Relaxed structures from a DFT study of gaseous Ru(allyl)Br(CO)3; name: (allyl)bromotricarbonylruthenium

They can include metastable forms and fragments. An ion may have rearranged or come apart. Learned potentials proposed many of the starting structures.

The neutral form of Ru(allyl)Br(CO)3 (1 Br, 6 C, 5 H, 3 O and 1 Ru atoms, singlet), relaxed in ωB97X-D3(BJ):
16
pbc="F F F"
Ru 0.276 -0.162 0.485
C -1.397 1.064 -0.324
C -0.629 0.56 -1.399
C -0.346 -0.818 -1.55
H -2.26 0.506 0.047
H -1.426 2.148 -0.183
H -0.012 1.272 -1.962
H 0.392 -1.105 -2.303
H -1.103 -1.567 -1.305
Br -1.542 -1.739 1.354
C 1.429 -1.686 0.827
O 2.073 -2.602 1.01
C 1.707 0.955 -0.014
O 2.588 1.625 -0.295
C 0.177 0.563 2.282
O 0.074 0.986 3.33

The cation of Ru(allyl)Br(CO)3 (1 Br, 6 C, 5 H, 3 O and 1 Ru atoms, charge +1, doublet), relaxed in ωB97X-D3(BJ):
16
pbc="F F F"
Ru 0.689 0.034 0.267
C -0.957 -1.514 0.208
C -1.136 -0.584 -0.841
C -1.275 0.791 -0.556
H -0.656 -2.537 -0.032
H -1.492 -1.39 1.154
H -0.934 -0.895 -1.872
H -1.841 1.116 0.321
H -1.253 1.5 -1.388
Br 2.475 -1.06 1.429
C 1.592 -0.577 -1.386
O 2.149 -0.941 -2.294
C 1.326 1.889 -0.023
O 1.653 2.953 -0.193
C 0.002 0.49 2.08
O -0.343 0.726 3.124

The anion of Ru(allyl)Br(CO)3 (1 Br, 6 C, 5 H, 3 O and 1 Ru atoms, charge -1, doublet), relaxed in ωB97X-D3(BJ):
16
pbc="F F F"
Ru 0.534 -0.31 0.931
C -2.144 1.133 -1.274
C -0.849 0.791 -1.415
C -0.228 -0.514 -1.083
H -2.875 0.418 -0.883
H -2.491 2.147 -1.499
H -0.158 1.571 -1.773
H 0.564 -0.766 -1.808
H -0.97 -1.325 -1.057
Br -1.755 -1.166 1.755
C 1.549 -1.895 0.752
O 2.289 -2.766 0.601
C 1.808 0.87 0.25
O 2.655 1.525 -0.19
C 0.921 0.044 2.794
O 1.152 0.244 3.9
